Relaxed structures: P63/mmc PtSn(10-11) on I4/mmm SrGa4(112)

3 cells of PtSn(10-11) on 2 of SrGa4(112), with [01-1-1] along [1-31]; the film is strained by −0.4% and −4.6% in the plane and +3.1% along its normal. The learned potential PET-MAD placed the film on the substrate, for up to three pairs of terminations. DFT then relaxed up to 6 Å on each side of the interface, with the rest of the substrate held and the rest of the film rigid, and the same atoms of each slab alone.

The interface (40 Ga, 24 Pt, 24 Sn and 10 Sr atoms), relaxed in r2SCAN+rVV10:
98
Lattice="6.1659 6.2299 0 -6.1659 6.2299 0 0 0 38.4" pbc="T T F"
Ga 1.331 3.114 7.196
Ga 1.33 9.344 7.196
Ga -3.06 4.88 7.594
Ga 3.106 4.88 7.594
Sr -6.13 6.23 7.573
Sr 0.036 6.23 7.573
Ga -3.059 7.577 7.598
Ga 3.107 7.577 7.598
Ga -1.165 3.116 7.967
Ga -1.165 9.346 7.967
Ga -3.621 6.225 9.822
Ga 2.545 6.225 9.822
Ga -1.663 4.585 10.251
Ga 4.503 4.585 10.251
Ga -1.664 7.874 10.25
Ga 4.502 7.874 10.25
Sr 1.429 3.112 10.421
Sr 1.429 9.342 10.421
Ga -5.888 6.229 10.923
Ga 0.278 6.229 10.923
Ga -2.069 3.115 12.402
Ga -2.069 9.345 12.402
Ga -0.064 1.557 13.033
Ga -0.064 4.672 13.033
Sr -3.147 6.23 13.033
Sr 3.019 6.23 13.033
Ga -0.064 7.787 13.033
Ga -0.064 10.902 13.033
Ga 1.94 3.115 13.664
Ga 1.94 9.345 13.664
Ga -0.433 6.154 15.102
Ga 5.795 6.234 15.101
Sr -1.556 3.105 15.649
Ga 1.582 7.684 15.684
Ga 1.521 1.598 15.801
Ga 1.56 4.606 15.806
Sr -1.591 9.338 15.818
Ga 1.542 10.891 15.818
Ga 3.601 6.258 16.191
Ga -2.656 6.34 16.358
Ga 1.035 9.114 17.651
Ga 1.321 2.956 18.023
Ga 2.95 5.082 18.195
Ga -3.221 4.727 18.293
Sr -0.102 5.967 18.332
Sr -0.091 12.365 18.634
Ga -1.621 2.917 18.868
Ga -3.045 7.296 18.87
Ga 2.823 7.319 19.226
Ga -0.676 8.943 19.441
Pt 3.246 3.417 19.878
Pt 1.831 9.487 20.051
Pt 0.319 3.243 20.28
Pt -1.844 7.278 21.191
Sn -4 5.527 21.439
Sn 4.154 5.382 21.514
Sn 0.159 5.538 21.573
Pt 0.044 0.928 21.731
Pt 2.285 7.327 21.811
Sn -1.87 2.807 21.959
Sn 2.158 2.527 22.179
Sn 0.139 8.835 22.172
Pt -1.984 5.179 23.197
Pt 2.15 5.058 23.301
Pt 0.05 11.241 23.277
Sn 0.083 1.13 24.576
Sn -1.954 7.377 24.628
Sn 2.168 7.395 24.603
Pt -1.949 2.907 24.793
Pt 2.165 2.868 24.854
Pt 0.095 9.116 24.899
Sn -4.015 4.609 25.019
Sn 0.085 4.59 25.041
Sn 4.2 4.584 25.078
Pt -4.016 6.903 26.358
Pt 0.095 6.903 26.358
Pt 4.206 6.903 26.358
Sn -1.961 2.976 27.652
Sn 2.149 2.976 27.652
Sn 0.094 9.206 27.652
Pt -4.014 4.681 27.867
Pt 0.096 4.681 27.867
Pt 4.207 4.681 27.867
Sn 0.097 0.176 28.127
Sn -1.958 6.406 28.127
Sn 2.152 6.406 28.127
Pt 0.086 2.505 29.457
Pt -1.969 8.735 29.457
Pt 2.141 8.735 29.457
Sn -4.015 4.805 30.734
Sn 0.096 4.805 30.734
Sn 4.207 4.805 30.734
Pt 0.098 0.166 30.834
Pt -1.958 6.396 30.834
Pt 2.153 6.396 30.834
Sn -4.018 8.204 31.217
Sn 0.093 8.204 31.217
Sn 4.204 8.204 31.217

The strained slab of P63/mmc PtSn(10-11) alone (24 Pt and 24 Sn atoms), relaxed in r2SCAN+rVV10:
48
Lattice="6.1659 6.2299 0 -6.1659 6.2299 0 0 0 24" pbc="T T F"
Pt 0.104 3.305 6.632
Pt -1.951 9.535 6.632
Pt 2.159 9.535 6.632
Sn -4.008 5.609 7.702
Sn 0.103 5.609 7.701
Sn 4.213 5.608 7.705
Pt 0.103 1.043 8.01
Pt -1.952 7.274 8.011
Pt 2.159 7.273 8.009
Sn -1.952 2.764 8.189
Sn 2.159 2.765 8.189
Sn 0.104 8.994 8.19
Pt -1.954 5.063 9.518
Pt 2.156 5.064 9.518
Pt 0.103 11.294 9.518
Sn 0.1 1.139 10.803
Sn -1.955 7.369 10.803
Sn 2.155 7.369 10.803
Pt -1.955 2.842 10.997
Pt 2.156 2.842 10.998
Pt 0.1 9.072 10.998
Sn -4.009 4.545 11.272
Sn 0.101 4.545 11.272
Sn 4.212 4.546 11.272
Pt -4.011 6.876 12.547
Pt 0.099 6.876 12.547
Pt 4.21 6.876 12.547
Sn -1.957 2.949 13.841
Sn 2.154 2.949 13.841
Sn 0.098 9.179 13.841
Pt -4.01 4.654 14.056
Pt 0.1 4.654 14.056
Pt 4.211 4.654 14.056
Sn 0.101 0.149 14.316
Sn -1.954 6.379 14.316
Sn 2.157 6.379 14.316
Pt 0.09 2.478 15.646
Pt -1.965 8.708 15.646
Pt 2.146 8.708 15.646
Sn -4.01 4.778 16.923
Sn 0.1 4.778 16.923
Sn 4.211 4.778 16.923
Pt 0.102 0.139 17.023
Pt -1.954 6.369 17.023
Pt 2.157 6.369 17.023
Sn -4.013 8.177 17.406
Sn 0.097 8.177 17.406
Sn 4.208 8.177 17.406

The interface (40 Ga, 24 Pt, 24 Sn and 10 Sr atoms), relaxed in r2SCAN+rVV10:
98
Lattice="6.1659 6.2299 0 -6.1659 6.2299 0 0 0 38.4" pbc="T T F"
Ga 1.331 3.114 6.93
Ga 1.33 9.344 6.93
Ga -3.06 4.88 7.328
Ga 3.106 4.88 7.328
Sr -6.13 6.23 7.307
Sr 0.036 6.23 7.307
Ga -3.059 7.577 7.332
Ga 3.107 7.577 7.332
Ga -1.165 3.116 7.701
Ga -1.165 9.346 7.701
Ga -3.621 6.225 9.556
Ga 2.545 6.225 9.556
Ga -1.663 4.585 9.985
Ga 4.503 4.585 9.985
Ga -1.664 7.874 9.984
Ga 4.502 7.874 9.984
Sr 1.429 3.112 10.155
Sr 1.429 9.342 10.155
Ga -5.888 6.229 10.657
Ga 0.278 6.229 10.657
Ga -2.069 3.115 12.136
Ga -2.069 9.345 12.136
Ga -0.064 1.557 12.767
Ga -0.064 4.672 12.767
Sr -3.147 6.23 12.767
Sr 3.019 6.23 12.767
Ga -0.064 7.787 12.767
Ga -0.064 10.902 12.767
Ga 1.94 3.115 13.398
Ga 1.94 9.345 13.398
Ga -0.497 6.216 14.79
Ga 5.657 6.254 14.8
Ga 1.525 1.548 15.437
Ga 1.542 4.69 15.445
Sr -1.509 3.106 15.521
Ga 1.503 7.809 15.47
Sr -1.644 9.353 15.518
Ga 1.484 10.903 15.456
Ga 3.507 6.273 16.133
Ga -2.675 6.161 16.159
Ga 1.001 9.393 17.517
Ga 1.381 3.118 17.565
Sr 0.014 6.283 17.912
Sr -6.117 6.268 18.017
Ga -2.942 4.448 18.194
Ga 3.136 7.963 18.178
Ga -2.973 7.656 18.301
Ga 2.984 4.988 18.39
Ga -1.158 9.365 19.006
Ga -0.489 3.096 19.194
Pt 2.311 6.858 20.225
Sn -3.822 5.59 20.539
Pt -1.744 7.36 20.634
Pt 0.084 1.121 20.919
Sn 0.139 5.287 20.882
Sn 4.439 5.303 20.86
Sn -2.196 2.498 21.327
Sn 0.537 8.665 21.262
Sn 2.254 2.577 21.354
Pt 0.459 11.173 22.336
Pt -1.997 5.015 22.435
Pt 2.302 5.016 22.434
Sn 0.241 1.022 23.74
Sn -1.825 7.334 23.662
Sn 2.287 7.236 23.842
Pt -1.823 2.762 23.994
Pt 0.24 8.995 23.981
Pt 2.276 2.806 24.079
Sn 0.194 4.502 24.202
Sn 4.393 4.492 24.206
Sn -3.886 4.444 24.316
Pt -3.857 6.806 25.524
Pt 0.202 6.808 25.546
Pt 4.369 6.806 25.558
Sn -1.82 2.901 26.837
Sn 2.29 2.901 26.837
Sn 0.235 9.131 26.837
Pt -3.874 4.601 27.063
Pt 0.237 4.601 27.063
Pt 4.347 4.601 27.063
Sn -5.929 6.309 27.304
Sn -1.819 6.309 27.304
Sn 2.292 6.309 27.304
Pt 0.228 2.397 28.602
Pt -1.827 8.627 28.602
Pt 2.283 8.627 28.602
Sn -3.882 4.678 29.935
Sn 0.228 4.678 29.935
Sn 4.339 4.678 29.935
Pt -5.934 6.39 30.059
Pt -1.824 6.39 30.059
Pt 2.287 6.39 30.059
Sn -3.878 8.056 30.474
Sn 0.233 8.056 30.474
Sn 4.344 8.056 30.474
Pt -1.83 4.146 31.507
Pt 2.281 4.146 31.507
Pt 0.225 10.376 31.507

The strained slab of P63/mmc PtSn(10-11) alone (24 Pt and 24 Sn atoms), relaxed in r2SCAN+rVV10:
48
Lattice="6.1659 6.2299 0 -6.1659 6.2299 0 0 0 24" pbc="T T F"
Sn -3.874 5.497 6.583
Sn 0.237 5.497 6.583
Sn 4.348 5.497 6.583
Pt 0.239 1.069 6.998
Pt -1.816 7.299 6.998
Pt 2.294 7.299 6.998
Sn -1.817 2.659 7.083
Sn 2.294 2.659 7.083
Sn 0.239 8.889 7.083
Pt -1.82 4.967 8.349
Pt 2.291 4.967 8.349
Pt 0.235 11.197 8.349
Sn 0.233 1.048 9.703
Sn -1.822 7.278 9.703
Sn 2.289 7.278 9.703
Pt -1.821 2.781 9.924
Pt 2.29 2.781 9.924
Pt 0.235 9.011 9.924
Sn -3.875 4.486 10.148
Sn 0.235 4.486 10.148
Sn 4.346 4.486 10.148
Pt -3.878 6.808 11.466
Pt 0.233 6.808 11.466
Pt 4.343 6.808 11.466
Sn -1.824 2.889 12.741
Sn 2.287 2.889 12.741
Sn 0.231 9.119 12.741
Pt -3.878 4.589 12.966
Pt 0.233 4.589 12.966
Pt 4.343 4.589 12.966
Sn -5.933 6.297 13.207
Sn -1.822 6.297 13.207
Sn 2.288 6.297 13.207
Pt 0.224 2.385 14.505
Pt -1.831 8.615 14.505
Pt 2.28 8.615 14.505
Sn -3.886 4.666 15.838
Sn 0.225 4.666 15.838
Sn 4.335 4.666 15.838
Pt -5.938 6.378 15.962
Pt -1.827 6.378 15.962
Pt 2.283 6.378 15.962
Sn -3.881 8.044 16.378
Sn 0.229 8.044 16.378
Sn 4.34 8.044 16.378
Pt -1.834 4.134 17.41
Pt 2.277 4.134 17.41
Pt 0.222 10.364 17.41
